Relaxed structures: amorphous SiO2/HfO2 with an oxide layer of 75% Rb and 25% Ba

Each slab has the added oxide between SiO2 below and HfO2 above. Learned potentials melted, quenched and relaxed it. DFT then relaxed only its middle, for up to 12 steps.

A slab (Ba2Hf24O101Rb6Si24), relaxed in r2SCAN:
157
Lattice="10.5 0 0 0 10.5 0 0 0 30" pbc="T T F"
O 5.078 5.465 5.528
O 4.267 8.167 5.475
O 4.216 2.88 5.603
O 3.462 0.288 5.717
O 9.48 2.924 5.915
O 1.594 2.156 5.997
O 6.843 3.628 5.967
O 1.657 8.867 6.114
Si 5.261 3.991 6.228
Si 5.203 6.975 6.154
Si 3.259 9.254 6.225
Si 3.172 1.799 6.274
O 6.788 7.422 6.256
O 10.28 0.239 6.35
O 8.656 5.58 6.437
Si 0.085 1.847 6.546
Si 8.335 3.964 6.542
O 9.494 8.159 6.486
Si 0.212 9.227 6.837
Si 8.275 7.118 6.918
O 4.516 6.729 7.594
O 4.916 3.97 7.84
O 3.715 9.208 7.795
O 3.427 1.845 7.885
O 0.013 2.103 8.148
O 8.313 3.641 8.122
O 8.092 7.309 8.538
O 0.502 9.185 8.456
Si 3.869 7.798 8.593
Si 4.4 2.756 8.814
Si 9.313 2.744 9.016
O 2.362 7.375 9.021
O 5.733 1.923 9.209
O 8.321 1.523 9.52
Si 1.066 8.143 9.546
O 10.386 7.066 9.811
O 4.767 7.832 9.918
Si 8.853 7.554 9.966
O 3.552 3.243 10.072
O 9.916 3.705 10.168
Si 6.876 1.499 10.281
O 8.884 9.08 10.59
O 6.423 0.004 10.874
O 1.467 8.956 10.868
O 8.189 6.677 11.145
Si 4.758 6.95 11.258
O 5.793 5.707 11.432
O 1.333 2.613 11.527
Si 2.937 2.925 11.546
O 7.098 2.463 11.584
Si 0.155 3.735 11.621
O 3.345 6.641 11.828
O 9.144 0.906 12.075
O 3.64 1.548 12.053
O 0.85 5.113 12.122
O 5.899 7.965 12.088
Si 9.034 9.806 12.053
Si 7.02 6.477 12.22
Si 6.218 9.642 12.235
O 3.193 4.227 12.423
Si 1.351 8.763 12.467
Si 8.3 2.196 12.717
O 9.471 3.37 12.691
Si 2.305 5.706 12.848
O 10.314 9.254 12.874
O 7.679 9.455 12.93
O 1.442 7.314 13.081
O 2.413 9.831 13.086
O 5.039 10.181 13.166
Si 3.575 0.49 13.3
O 7.329 6.145 13.691
O 7.721 1.972 14.155
Rb 5.26 4.23 14.307
O 2.613 5.581 14.411
Rb 9.989 6.111 14.543
O 3.348 1.157 14.699
Ba 0.384 0.397 15.178
Rb 5.901 0.624 15.898
Rb 2.425 3.469 16.291
Rb 8.247 3.641 16.342
Ba 2.416 7.318 16.323
Rb 7.133 7.445 16.269
O 0.089 8.838 16.612
O 4.78 8.797 16.817
O 0.143 1.864 16.926
O 5.611 5.349 16.915
O 0.565 5.635 17.019
O 6.698 2.921 18.483
Hf 10.17 8.847 18.481
O 9.016 0.129 18.585
O 3.729 6.923 18.623
O 9.014 7.001 18.579
O 3.806 0.338 18.69
O 1.295 3.572 18.685
Hf 5.151 5.37 18.739
Hf 4.835 8.889 18.691
O 4.095 3.548 18.822
O 9.287 3.641 18.78
Hf 0.06 5.334 18.835
Hf 0.023 1.88 18.86
O 0.999 10.287 19.124
O 6.267 10.365 19.09
O 1.034 7.528 19.214
O 6.239 7.544 19.233
Hf 5.279 1.781 19.285
O 6.702 5.18 20.028
Hf 7.908 0.183 20.245
Hf 7.83 3.499 20.171
Hf 2.569 3.611 20.235
Hf 7.882 6.918 20.228
Hf 2.545 0.241 20.263
Hf 2.589 6.939 20.309
O 1.399 5.31 20.428
O 1.416 1.896 20.46
O 3.57 8.85 20.597
O 8.815 8.823 20.635
O 9.166 1.791 20.664
O 3.909 5.349 20.746
O 9.119 5.332 20.745
O 6.622 1.835 20.756
O 3.893 1.853 20.8
O 2.671 0.082 22.391
O 7.92 0.079 22.391
O 2.671 3.58 22.393
O 7.918 3.581 22.393
O 2.67 7.081 22.39
O 7.921 7.077 22.39
O 5.198 0.081 22.592
O 10.45 0.078 22.591
O 5.198 3.584 22.591
O 10.448 3.575 22.592
O 5.199 7.081 22.589
O 10.449 7.078 22.588
Hf 4.088 1.832 22.875
Hf 9.337 1.826 22.877
Hf 4.087 5.333 22.876
Hf 9.338 5.327 22.875
Hf 4.088 8.83 22.876
Hf 9.339 8.829 22.875
Hf 1.426 0.076 23.979
Hf 6.673 0.079 23.978
Hf 1.424 3.575 23.978
Hf 6.673 3.581 23.979
Hf 1.423 7.077 23.977
Hf 6.676 7.079 23.977
O 2.722 1.828 24.349
O 7.968 1.828 24.348
O 2.722 5.331 24.349
O 2.722 8.829 24.349
O 7.97 8.832 24.347
O 0.28 1.826 24.403
O 5.528 1.833 24.404
O 0.281 5.327 24.401
O 5.531 5.333 24.403
O 7.972 5.332 24.35
O 0.28 8.827 24.402
O 5.53 8.829 24.402

A slab (Ba2Hf24O101Rb6Si24), relaxed in r2SCAN:
157
Lattice="10.5 0 0 0 10.5 0 0 0 30" pbc="T T F"
O 6.141 0.869 5.45
O 5.346 5.989 5.628
O 4.824 8.987 5.571
O 8.602 1.873 5.737
O 6.362 3.542 5.676
O 3.577 0.885 6.07
Si 7.016 2.098 6.077
Si 4.957 0.007 6.178
O 0.947 1.643 6.21
O 10.083 3.88 6.199
Si 5.143 7.518 6.238
O 1.465 5.712 6.304
O 9.335 6.486 6.261
Si 9.977 2.309 6.545
Si 5.979 4.816 6.606
O 6.708 7.78 6.718
Si 10.425 5.354 6.756
Si 2.174 0.802 6.891
O 1.809 9.721 6.862
Si 7.979 6.825 7.136
O 3.753 7.246 7.101
O 7.331 5.355 7.325
Si 2.366 6.455 7.455
O 6.782 2.084 7.689
O 5.356 10.391 7.775
O 5.014 4.557 7.886
O 1.222 7.476 8
O 9.706 1.882 8.092
Si 1.21 9.049 8.21
O 10.347 5.186 8.371
Si 6.513 0.741 8.546
O 2.41 1.189 8.487
O 8.545 7.534 8.456
O 10.334 9.829 8.485
O 2.702 5.34 8.582
O 7.905 10.429 8.565
Si 9.359 0.531 8.926
Si 4.13 4.897 9.203
O 2.12 9.327 9.516
Si 2.348 0.391 9.905
Si 10.456 5.277 9.988
O 6.152 1.14 10.055
O 4.21 3.511 10.051
Si 8.468 7.369 10.075
O 4.61 6.081 10.215
O 8.922 5.827 10.381
O 9.284 0.992 10.461
O 6.946 7.758 10.548
O 3.746 0.32 10.647
O 0.476 3.928 10.692
O 1.058 6.172 10.807
O 1.275 0.81 11.021
O 9.422 8.322 10.977
Si 5.168 0.677 11.24
Rb 7.763 3.486 11.57
Si 10.308 1.004 11.735
Si 4.163 3.355 11.69
Si 1.543 4.836 11.853
Si 4.448 6.034 11.86
O 5.733 9.841 11.935
O 2.62 3.506 12.037
Si 6.422 8.362 11.967
O 4.937 1.99 12.169
O 5.097 4.58 12.281
O 2.919 5.973 12.325
Rb 2.008 8.504 12.323
O 5.269 7.309 12.483
O 10.148 2.29 12.611
Si 9.339 8.653 12.624
O 9.905 10.21 12.633
O 7.696 8.516 12.948
O 0.665 4.748 13.202
O 10.167 7.849 13.668
Si 10.25 3.479 13.83
O 8.747 3.986 13.998
O 0.54 2.808 15.026
Ba 7.635 6.086 15.41
Rb 1.022 6.206 15.78
Rb 0.068 10.235 15.79
Rb 4.218 8.119 16.391
Rb 8.71 2.754 16.59
Ba 2.554 2.64 16.671
O 5.655 5.635 16.69
O 2.405 0.122 16.778
O 9.375 5.427 16.795
O 0.953 4.021 18.412
O 0.412 1.394 18.543
O 3.881 4.152 18.516
O 7.496 4.208 18.521
O 4.134 1.443 18.625
O 7.55 6.735 18.563
O 0.373 9.394 18.551
O 4.215 9.434 18.618
O 7.541 9.479 18.598
O 7.555 1.444 18.702
Hf 5.751 5.404 18.657
O 0.64 6.598 18.682
O 3.89 6.702 18.652
Hf 2.299 0.044 18.77
Hf 9.227 5.474 18.757
Hf 5.825 0.144 19.137
Hf 9.267 0.104 19.167
Hf 2.312 5.359 19.179
Hf 0.599 2.768 20.087
Hf 7.534 2.904 20.13
O 9.381 3.916 20.135
Hf 0.52 8.019 20.141
Hf 7.526 8.001 20.149
Hf 4.047 2.805 20.156
Hf 4.074 8.04 20.174
O 2.283 9.116 20.23
O 5.746 3.933 20.255
O 2.273 1.39 20.478
O 5.787 6.679 20.504
O 5.835 9.217 20.527
O 9.267 9.186 20.532
O 2.311 3.942 20.597
O 9.272 6.681 20.551
O 5.792 1.444 20.657
O 9.328 1.441 20.654
O 2.288 6.691 20.701
O 0.544 2.574 22.289
O 4.038 2.576 22.287
O 7.546 2.573 22.286
O 0.543 7.823 22.284
O 4.038 7.826 22.284
O 7.546 7.824 22.281
O 0.547 0.047 22.479
O 7.547 0.049 22.48
O 4.046 0.051 22.478
O 0.549 5.296 22.48
O 4.046 5.299 22.479
O 7.548 5.297 22.473
Hf 2.296 1.168 22.771
Hf 5.798 1.166 22.77
Hf 9.298 1.165 22.771
Hf 2.296 6.417 22.77
Hf 5.798 6.415 22.765
Hf 9.299 6.415 22.767
Hf 0.547 3.83 23.873
Hf 4.046 3.833 23.87
Hf 7.548 3.832 23.866
Hf 0.546 9.079 23.869
Hf 4.046 9.082 23.868
Hf 7.547 9.078 23.867
O 2.296 2.54 24.243
O 5.796 2.541 24.238
O 9.297 2.538 24.242
O 2.294 7.79 24.239
O 5.797 7.789 24.233
O 9.296 7.787 24.236
O 2.299 4.983 24.3
O 5.8 4.981 24.294
O 9.296 4.981 24.296
O 2.298 10.232 24.298
O 5.796 10.23 24.297
O 9.297 10.228 24.298

A slab (Ba2Hf24O101Rb6Si24), relaxed in r2SCAN:
157
Lattice="10.5 0 0 0 10.5 0 0 0 30" pbc="T T F"
O 1.266 4.502 5.485
O 0.423 7.21 5.594
O 9.204 5.132 5.662
O 2.024 1.841 5.811
O 6.231 4.824 5.85
O 7.524 7.031 5.919
O 1.295 9.807 5.878
Si 0.225 5.643 6.05
O 9.134 9.117 6.033
O 6.347 9.361 6
O 3.734 3.728 6.194
Si 2.143 3.384 6.314
Si 7.704 5.474 6.257
Si 0.193 8.676 6.319
O 3.873 10.435 6.402
Si 2.305 0.413 6.544
Si 7.675 8.526 6.48
Si 4.957 4.532 6.879
Si 5.14 9.681 7.075
O 4.251 5.845 7.517
O 0.579 5.734 7.644
O 7.866 5.01 7.805
O 4.654 8.32 7.815
O 1.551 3.405 7.856
O 0.396 8.59 7.91
O 2.048 0.667 8.128
O 5.615 3.677 8.095
O 7.579 8.41 8.106
O 5.914 10.472 8.277
O 7.849 2.363 8.545
Si 7.139 3.821 8.625
Si 4.088 7.032 8.604
Si 1.022 4.642 8.768
O 2.556 7.418 8.955
Si 7.001 9.549 9.1
Si 1.189 8.236 9.258
O 8.299 10.408 9.478
Si 2.26 0.494 9.738
O 2.168 5.215 9.791
Si 8.052 1.452 9.903
O 0.006 3.992 9.862
O 4.884 6.646 9.974
O 0.053 7.384 10.047
O 1.642 9.538 10.124
O 3.875 0.513 10.191
O 7.119 4.31 10.151
O 6.072 9.25 10.391
O 1.475 1.639 10.539
O 9.392 1.972 10.536
O 6.477 1.36 10.6
Rb 4.317 3.265 10.661
Si 5.357 0.161 10.88
Si 0.314 2.773 11.078
Si 1.952 5.267 11.438
Si 9.98 7.047 11.536
Si 7.563 4.807 11.633
O 8.756 5.939 11.589
Si 4.875 6.47 11.603
O 1.639 3.751 11.807
O 3.465 5.684 11.969
O 6.139 5.546 12.098
O 0.864 6.304 12.118
O 9.539 8.448 12.207
O 4.849 7.823 12.45
O 7.871 3.481 12.496
O 5.075 10.436 12.454
O 8.46 0.601 12.605
O 10.298 2.528 12.66
O 7.161 8.867 13.125
Si 8.771 2.163 13.204
Si 8.65 9.55 13.192
Si 5.566 9.08 13.283
Rb 1.408 0.1 13.474
O 9.399 9.568 14.569
O 8.597 2.243 14.75
Rb 2.97 6.718 14.758
O 5.1 9.017 14.774
Rb 6.536 6.564 15.479
O 2.345 9.239 15.547
Rb 9.97 4.353 15.845
Rb 3.242 3.235 16.219
Ba 0.031 8.367 16.502
Hf 3.961 9.411 16.537
O 4.49 0.822 16.632
O 1.36 6.086 16.694
O 8.638 6.609 16.853
O 4.538 7.478 17.145
Ba 8.295 1.298 17.392
O 0.087 2.293 18.216
O 6.18 2.673 18.151
O 3.002 9.952 18.397
O 10.267 10.114 18.428
O 6.338 10.237 18.371
O 3.196 4.795 18.457
O 10.024 4.813 18.537
Hf 4.918 1.214 18.623
O 3.006 2.094 18.594
O 6.519 5.44 18.583
Hf 1.336 5.899 18.628
Hf 8.501 6.207 18.735
Hf 4.626 6.299 18.821
Hf 1.344 0.974 18.963
O 10.433 7.337 19.118
O 2.708 7.21 19.376
O 8.054 7.976 19.584
O 8.261 2.564 19.841
Hf 6.577 3.716 19.936
Hf 10.039 3.429 20.029
O 5.081 7.87 19.982
Hf 9.876 9.047 20.05
Hf 3.11 3.526 20.13
Hf 3.246 8.945 20.123
Hf 6.592 9.261 20.068
O 4.893 2.513 20.306
O 1.271 2.24 20.503
O 1.359 4.833 20.475
O 4.737 5.029 20.538
O 8.32 5.011 20.535
O 1.333 9.945 20.512
O 4.77 10.359 20.508
O 8.324 10.268 20.596
O 3.064 3.805 22.193
O 6.567 3.796 22.196
O 10.063 3.8 22.194
O 6.565 9.047 22.198
O 3.059 9.051 22.193
O 10.055 9.05 22.197
O 3.064 1.075 22.395
O 6.564 1.072 22.402
O 10.062 1.075 22.397
O 3.062 6.327 22.379
O 6.561 6.321 22.387
O 10.059 6.325 22.383
Hf 1.31 5.21 22.671
Hf 4.81 5.208 22.677
Hf 8.311 5.206 22.677
Hf 1.311 10.461 22.683
Hf 4.812 10.461 22.689
Hf 8.313 10.458 22.69
Hf 3.064 2.547 23.779
Hf 6.566 2.543 23.784
Hf 10.066 2.546 23.781
Hf 3.06 7.791 23.772
Hf 6.562 7.788 23.777
Hf 10.06 7.789 23.775
O 1.313 3.835 24.144
O 4.811 3.834 24.149
O 1.307 9.08 24.148
O 1.315 1.395 24.21
O 4.813 1.395 24.215
O 8.315 1.393 24.218
O 8.316 3.833 24.151
O 1.312 6.639 24.199
O 4.808 6.639 24.203
O 8.311 6.637 24.203
O 4.807 9.079 24.151
O 8.309 9.077 24.157

A slab (Ba2Hf24O101Rb6Si24), relaxed in r2SCAN:
157
Lattice="10.5 0 0 0 10.5 0 0 0 30" pbc="T T F"
O 4.432 2.27 5.419
O 1.666 3.479 5.536
O 6.175 0.134 5.704
O 7.003 2.709 5.837
O 9.395 3.806 5.763
Si 5.783 1.675 6.146
O 8.606 9.774 6.088
Si 3.135 2.977 6.152
O 7.207 5.324 6.379
O 6.801 7.912 6.361
O 0.163 8.031 6.411
Si 0.353 3.848 6.487
Si 7.929 3.869 6.489
Si 7.053 9.508 6.53
O 0.58 0.2 6.644
O 3.737 4.37 6.717
Si 10.016 9.482 6.827
O 2.503 6.864 6.864
O 0.433 5.36 7.104
O 2.725 1.775 7.157
Si 6.63 6.561 7.266
Si 0.928 6.899 7.317
Si 3.577 5.791 7.463
Si 1.262 1.297 7.647
O 0.365 2.667 7.634
O 5.041 6.431 7.554
O 5.627 1.62 7.78
O 8.175 3.65 8.076
O 6.676 9.743 8.103
O 9.646 9.429 8.395
Rb 3.836 9.054 8.495
O 7.392 6.573 8.71
Si 6.426 0.661 8.838
O 2.892 5.455 8.894
O 0.65 7.372 8.872
O 1.536 0.612 9.076
O 7.923 1.244 9.101
Si 8.158 2.879 9.506
Si 10.101 8.455 9.605
O 5.59 0.363 10.155
O 9.542 3.184 10.288
Si 7.743 6.673 10.283
O 6.917 3.423 10.407
Si 2.295 5.114 10.372
O 0.706 5.414 10.433
O 8.768 7.944 10.352
Si 1.573 10.443 10.63
O 0.359 9.369 10.684
O 2.349 3.602 10.882
O 8.618 5.494 10.903
O 6.247 6.834 10.895
O 2.888 9.519 11.002
O 3.629 1.613 11.22
Si 9.966 4.559 11.185
O 3.368 6.032 11.176
Si 5.015 0.935 11.588
O 1.221 1.196 11.592
Si 4.91 6.302 11.714
Si 2.359 2.355 11.914
Si 6.538 3.605 12.048
O 5.932 2.062 12.245
O 5.364 4.798 12.155
O 4.526 7.655 12.521
Si 3.63 9.061 12.544
O 10.42 4.239 12.634
O 4.828 10.199 12.585
Rb 9.283 1.52 12.944
O 7.609 3.764 13.159
O 2.452 2.656 13.463
O 2.528 9.035 13.634
Rb 1.88 6.146 13.729
Rb 5.559 1.934 14.967
O 0.308 1.974 15.066
Si 1.807 2.54 15.062
Rb 9.471 4.473 15.292
O 1.867 4.066 15.626
O 2.845 1.534 15.836
O 5.59 9.748 15.824
O 3.265 6.619 15.971
Ba 2.981 9.105 16.325
Rb 6.242 6.245 16.748
O 4.349 3.731 16.939
Hf 2.925 5.157 17.108
Ba 9.834 1.025 17.372
O 6.023 1.567 17.583
Hf 3.572 2.092 17.718
Hf 5.941 9.948 17.661
O 4.88 8.186 18.061
O 1.744 2.573 18.336
O 1.409 5.543 18.303
O 7.869 9.856 18.278
O 4.048 0.218 18.366
O 7.597 4.399 18.506
O 1.056 10.399 18.625
O 4.313 5.68 18.888
O 8.478 7.029 18.913
Hf 6.62 2.745 19.114
O 8.261 1.707 19.312
O 4.462 2.639 19.569
O 0.742 7.791 19.564
Si 9.624 7.719 19.791
Hf 4.596 7.696 19.918
O 5.91 9.457 20.105
Hf 1.005 2.585 20.204
O 10.251 4.12 20.15
Hf 7.86 5.411 20.215
Hf 1.15 5.674 20.212
Hf 7.85 10.481 20.23
Hf 4.398 0.425 20.382
O 3.191 9.171 20.407
Hf 1.158 9.803 20.404
Hf 4.336 4.569 20.526
O 9.443 9.16 20.5
O 2.399 4.003 20.655
O 6.348 4.068 20.697
O 10.21 1.139 20.843
O 6.212 6.642 20.784
O 2.537 1.164 20.885
O 6.272 1.301 20.855
O 3.004 6.503 20.891
O 9.689 6.497 20.929
O 1.035 0.017 22.52
O 4.537 0.021 22.52
O 8.043 0.017 22.52
O 1.034 5.267 22.521
O 4.533 5.269 22.519
O 8.043 5.268 22.52
O 1.035 2.545 22.716
O 4.531 2.548 22.713
O 8.032 2.545 22.718
O 1.031 7.795 22.719
O 4.531 7.796 22.716
O 8.029 7.794 22.718
Hf 2.783 1.433 23.003
Hf 6.281 1.435 23.004
Hf 9.783 1.432 23.003
Hf 2.78 6.684 23.005
Hf 6.279 6.684 23.006
Hf 9.78 6.682 23.006
Hf 1.034 4.018 24.105
Hf 4.532 4.019 24.103
Hf 8.035 4.019 24.104
Hf 1.032 9.269 24.105
Hf 4.532 9.27 24.105
Hf 8.032 9.268 24.105
O 2.782 0.064 24.476
O 6.284 0.064 24.474
O 9.784 0.062 24.478
O 2.784 2.873 24.529
O 6.28 2.874 24.529
O 9.784 2.872 24.527
O 2.782 5.315 24.478
O 6.283 5.313 24.475
O 9.785 5.313 24.48
O 2.783 8.124 24.53
O 6.278 8.123 24.532
O 9.78 8.122 24.53

A slab (Ba2Hf24O101Rb6Si24), relaxed in r2SCAN:
157
Lattice="10.5 0 0 0 10.5 0 0 0 30" pbc="T T F"
O 7.487 4.775 5.474
O 4.785 4.361 5.584
O 6.222 2.207 5.747
O 2.153 3.563 5.943
O 9.976 4.324 5.908
O 9.567 6.902 5.939
Si 6.265 3.812 6.033
O 0.274 1.742 6.233
Si 8.825 5.439 6.237
O 1.538 8.068 6.16
O 9.984 9.557 6.328
O 6.051 10.086 6.306
O 8.296 1.01 6.4
Si 0.625 3.317 6.478
Si 3.409 4.463 6.466
O 2.889 5.972 6.488
O 4.306 8.141 6.563
Si 6.728 1.001 6.73
Si 10.488 8.053 6.677
Si 9.77 0.587 6.821
Si 2.859 7.511 6.928
Si 5.507 8.925 7.31
O 6.395 3.799 7.653
O 8.242 5.737 7.724
O 6.797 7.999 7.748
O 0.604 3.731 8.032
O 3.838 4.085 8
O 0.049 7.833 8.329
O 9.853 0.628 8.428
O 6.477 1.127 8.358
Si 7.15 6.618 8.541
O 2.609 7.785 8.512
O 4.895 9.647 8.628
Si 5.287 4.387 8.662
O 5.663 5.964 8.729
Si 5.531 0.363 9.432
O 1.41 1.764 9.438
Si 1.298 8.111 9.356
Si 1.157 3.354 9.53
Si 0.396 0.536 9.671
O 1.245 9.678 9.666
O 2.529 3.927 10.136
O 7.557 6.974 10.078
O 4.345 1.202 10.15
O 5.193 3.835 10.154
O 6.274 10.056 10.632
O 0.074 3.817 10.659
O 1.587 7.262 10.716
Si 3.847 4.121 11.039
O 10.262 0.675 11.158
O 3.959 8.39 11.233
O 3.784 5.702 11.412
Si 2.975 7.12 11.589
Si 3.809 1.278 11.7
Si 7.193 6.848 11.697
Si 5.269 9.261 11.683
O 2.28 0.916 11.922
O 3.994 2.874 12.138
O 6.521 5.535 12.22
Si 0.247 3.962 12.292
O 6.282 8.178 12.31
O 8.633 7.157 12.424
O 4.692 0.107 12.504
Si 0.744 0.943 12.496
O 1.515 4.828 12.794
O 0.384 2.483 12.919
O 9.405 4.638 12.891
Rb 7.105 3.006 13.06
O 2.628 7.16 13.168
Rb 8.301 10.015 13.219
Si 9.189 6.135 13.57
O 0.509 10.462 13.678
Si 1.647 6.035 13.948
O 0.158 6.69 13.973
Ba 5.147 6.064 14.542
O 8.202 6 14.822
O 2.323 5.643 15.28
O 7.505 1.215 15.401
O 8.445 9.043 15.656
O 4.512 4.228 15.962
Ba 0.483 9.551 16.057
Rb 3.879 1.676 16.157
Hf 8.283 7.222 16.547
O 6.176 7.218 16.593
Rb 10.425 2.864 16.824
O 10.314 7.156 16.814
Rb 3.822 8.889 16.764
Hf 7.525 10.461 16.858
Rb 6.913 3.383 17.172
Hf 3.358 4.881 17.424
O 1.707 0.729 17.55
O 5.705 0.194 17.596
O 2.914 6.758 17.788
O 7.994 5.823 18.033
O 7.871 8.613 18.136
O 8.788 0.825 18.185
O 1.279 4.803 18.219
Hf 0.967 6.904 18.373
O 5.087 5.24 18.54
O 1.32 8.838 18.573
O 3.303 3.217 18.654
Hf 6.1 7.02 18.671
O 5.075 8.587 19.082
O 8.731 3.38 19.218
Hf 1.542 0.13 19.385
Hf 5.326 0.039 19.603
O 5.771 2.046 19.562
O 9.893 7.139 19.688
O 0.533 2.009 19.802
Hf 8.621 5.351 19.889
Hf 8.986 1.63 19.981
Hf 1.626 3.75 19.964
Hf 5.035 3.785 20.04
Hf 8.645 8.682 20.033
O 3.376 0.134 20.249
O 7.346 7.16 20.261
O 10.136 10.202 20.411
O 6.797 4.697 20.539
O 7.199 10.288 20.451
O 3.297 4.731 20.609
O 0.011 4.817 20.561
O 1.655 3.532 22.162
O 5.157 3.529 22.16
O 8.652 3.531 22.159
O 1.659 8.782 22.166
O 5.153 8.78 22.16
O 8.654 8.78 22.163
O 1.655 0.81 22.358
O 5.153 0.808 22.359
O 8.655 0.807 22.356
O 1.656 6.06 22.356
O 5.155 6.057 22.354
O 8.655 6.059 22.357
Hf 3.405 4.945 22.643
Hf 6.904 4.945 22.643
Hf 10.404 4.947 22.644
Hf 3.404 10.195 22.648
Hf 6.903 10.195 22.644
Hf 10.405 10.197 22.647
Hf 1.655 2.283 23.746
Hf 5.154 2.283 23.747
Hf 8.653 2.283 23.744
Hf 1.657 7.531 23.748
Hf 5.155 7.532 23.744
Hf 8.655 7.532 23.747
O 3.406 3.578 24.118
O 6.905 3.579 24.121
O 10.402 3.579 24.118
O 3.408 8.827 24.124
O 6.902 8.829 24.119
O 10.404 8.828 24.122
O 3.403 1.136 24.173
O 6.905 1.137 24.169
O 10.404 1.138 24.171
O 3.406 6.384 24.169
O 6.905 6.386 24.169
O 10.406 6.386 24.171

A slab (Ba2Hf24O101Rb6Si24), relaxed in r2SCAN:
157
Lattice="10.5 0 0 0 10.5 0 0 0 29" pbc="T T F"
O 8.751 1.072 5.013
O 0.899 1.515 5.13
O 9.747 3.645 5.221
O 7.981 8.925 5.291
O 6.188 0.344 5.491
O 3.649 1.097 5.545
O 9.071 6.394 5.497
Si 9.928 2.061 5.601
Si 7.746 10.481 5.731
O 7.373 4.471 5.87
Si 8.949 4.845 6.002
Si 2.13 1.106 6.129
Si 8.864 7.868 6.172
Si 5.07 1.144 6.343
O 10.311 8.581 6.251
O 5.533 2.681 6.51
O 1.906 10.106 6.705
Si 6.373 3.944 7.02
O 9.815 1.931 7.23
O 8.029 0.079 7.336
O 2.064 2.247 7.262
O 5.334 5.141 7.361
Si 0.784 9.171 7.388
O 9.45 4.824 7.559
O 8.181 7.773 7.657
O 4.922 0.519 7.843
O 1.421 7.861 8.074
Si 9.256 0.728 8.169
O 7.304 3.575 8.314
O 10.433 10.126 8.4
O 3.167 4.187 8.51
Si 4.35 5.271 8.63
Si 2.384 2.801 8.725
O 3.718 6.763 8.709
Si 8.511 4.536 8.835
Si 2.276 7.304 9.3
Si 7.99 7.522 9.269
Si 4.811 0.916 9.402
O 3.538 1.929 9.533
O 7.987 5.916 9.46
O 9.129 1.406 9.616
O 1.068 2.722 9.613
O 9.326 3.905 10.035
O 5.027 4.787 10.049
O 6.549 7.909 9.961
O 4.385 10.059 10.147
O 6.182 1.393 10.163
O 1.435 6.216 10.186
Si 10.107 2.516 10.33
O 9.098 8.202 10.253
O 2.369 8.601 10.263
O 0.192 9.754 11.453
Si 4.766 5.161 11.62
Si 6.304 7.593 11.561
Si 1.608 9.014 11.633
O 8.011 10.34 11.571
Si 6.814 0.999 11.66
O 3.418 6.017 11.697
Si 9.033 9.012 11.738
Si 4.366 9.79 11.723
Si 1.797 6.136 11.81
O 10.324 2.367 11.866
O 6.079 6.043 11.951
O 4.962 8.342 12.058
Rb 2.461 2.398 12.184
O 2.832 9.945 12.344
O 5.405 0.361 12.376
Rb 8.75 5.061 12.357
O 7.658 7.96 12.356
O 1.515 7.629 12.487
O 7.369 2.117 12.625
O 1.061 5.071 12.693
O 4.628 4.021 12.769
O 9.552 8.831 13.316
Ba 9.535 0.963 13.627
Si 4.132 4.269 14.383
O 2.873 3.341 14.71
O 3.812 5.859 14.684
Hf 8.179 8.12 14.709
Rb 5.567 1.295 14.883
O 6.464 7.127 14.899
O 7.936 10.158 15.059
O 5.432 4.088 15.345
Ba 1.26 5.615 15.262
Rb 8.13 3.909 15.426
O 9.249 6.55 15.383
Rb 2.919 9.295 15.648
Hf 5.349 6.109 16.113
O 8.46 8.463 16.736
O 7.515 1.764 16.794
Rb 1.629 2.175 17.025
O 4.512 7.69 16.988
Hf 8.409 10.475 17.021
O 10.487 10.431 17.311
O 10.224 5.068 17.435
O 6.995 5.439 17.351
Hf 8.787 6.706 17.571
O 4.067 0.934 17.68
O 3.465 5.467 17.691
O 6.588 10.2 17.89
Hf 6.06 1.762 18.263
O 2.37 8.825 18.524
Hf 3.694 7.285 18.734
O 10.369 7.52 18.665
O 5.038 3.456 18.758
O 7.408 7.439 18.926
Hf 0.283 9.527 19.063
O 7.451 2.912 19.175
O 1.583 3.673 19.207
Hf 6.858 4.741 19.297
Hf 0.292 5.23 19.289
O 8.807 10.057 19.315
Hf 3.575 10.37 19.272
Hf 3.416 4.386 19.373
Hf 6.86 9.141 19.525
O 4.851 8.707 19.567
O 8.788 5.493 19.732
O 1.71 0.491 19.806
O 5.057 5.883 19.841
O 2.07 6.161 19.836
O 5.382 0.761 19.938
O 0.025 4.691 21.498
O 3.517 4.683 21.495
O 7.018 4.685 21.493
O 0.018 9.94 21.493
O 3.519 9.935 21.491
O 7.023 9.934 21.491
O 0.02 1.968 21.684
O 3.52 1.961 21.688
O 7.022 1.961 21.687
O 0.022 7.217 21.687
O 3.52 7.21 21.69
O 7.022 7.211 21.688
Hf 1.768 0.85 21.973
Hf 5.27 0.848 21.975
Hf 8.772 0.849 21.977
Hf 1.77 6.098 21.982
Hf 5.27 6.097 21.979
Hf 8.772 6.1 21.977
Hf 0.021 3.434 23.079
Hf 3.519 3.433 23.079
Hf 7.021 3.432 23.077
Hf 0.021 8.686 23.077
Hf 3.521 8.684 23.076
Hf 7.022 8.684 23.076
O 8.768 4.726 23.449
O 1.769 9.979 23.446
O 5.27 9.976 23.448
O 1.768 2.284 23.503
O 5.271 2.284 23.501
O 8.772 2.285 23.505
O 1.771 4.727 23.458
O 5.269 4.726 23.451
O 1.771 7.538 23.506
O 5.271 7.535 23.502
O 8.772 7.535 23.504
O 8.769 9.977 23.452
